Relaxed point defects in Zr7N8 (P-1)

Each is one defect in a periodic cell, named by the atoms that it adds and removes. Nearby atoms may have rearranged, and its site needn't be the most stable one. Unless it was free, the lattice is the bulk crystal's, which may come from another functional.

F in place of one N atom (FN39Zr35), relaxed in PBEsol:
75
Lattice="4.6087 -5.7894 6.1299 7.4034 0.3174 -6.1262 0.8614 4.8394 12.2569" pbc="T T T"
N 4.553 0.817 -1.877
N 7.441 -0.654 -1.059
Zr 8.215 1.412 -0.809
Zr 5.532 -0.022 0.03
N 7.372 -3.424 0.394
N 6.453 2.06 0.392
Zr 2.854 -1.399 0.828
Zr 8.402 -1.413 0.827
N 10.105 -4.816 1.066
N 3.639 0.671 1.076
N 9.173 0.653 1.072
Zr 5.559 -2.818 1.592
N 0.978 -0.821 1.883
N 6.526 -0.838 1.88
Zr 8.258 -4.301 2.287
Zr 1.84 1.149 2.291
Zr 7.347 1.164 2.32
N 3.657 -2.271 2.678
N 9.203 -2.291 2.69
N 8.265 3.211 2.681
N 6.478 -3.521 3.449
N 5.554 1.95 3.443
Zr 1.864 -1.492 3.827
Zr 7.399 -1.496 3.828
N 2.675 0.511 4.26
N 8.226 0.509 4.286
Zr 10.059 -3.125 4.519
Zr 4.581 -2.972 4.548
Zr 3.67 2.49 4.566
N 5.557 -0.975 5.052
Zr 7.262 -4.379 5.309
Zr 6.322 1.093 5.3
N 2.763 -2.363 5.734
N 8.331 -2.353 5.718
N 7.353 3.122 5.734
Zr 4.607 -5.776 6.122
Zr 3.671 -0.322 6.136
Zr 9.061 -0.259 6.215
N 5.501 -3.757 6.527
N 4.579 1.721 6.525
N 10.105 1.719 6.526
Zr 6.505 -1.759 6.898
Zr 5.586 3.748 6.947
N 7.312 0.341 7.203
Zr 3.692 -3.136 7.709
Zr 9.225 -3.144 7.696
Zr 2.764 2.308 7.706
Zr 8.281 2.375 7.716
N 4.661 -1.155 8.02
N 10.213 -1.149 7.95
Zr 5.485 0.857 8.427
Zr 11.006 0.862 8.439
N 7.348 -2.582 8.802
N 6.384 2.895 8.813
N 4.614 -3.775 9.614
N 3.683 1.626 9.594
N 9.209 1.646 9.578
Zr 5.697 -1.846 9.843
Zr 4.576 3.68 9.938
Zr 11.045 -1.804 9.976
N 6.314 0.188 10.399
N 11.877 0.202 10.385
Zr 1.785 2.2 10.686
Zr 7.339 2.218 10.677
F 3.699 -1.25 11.156
N 9.23 -1.293 11.185
N 2.746 4.179 11.189
Zr 10.004 0.771 11.443
Zr 4.545 0.94 11.461
N 6.422 -2.672 11.858
N 5.494 2.804 11.863
Zr 7.34 -0.641 12.255
Zr 4.726 -2.077 13.186
N 5.411 0.005 13.297
N 8.32 -1.471 14.118
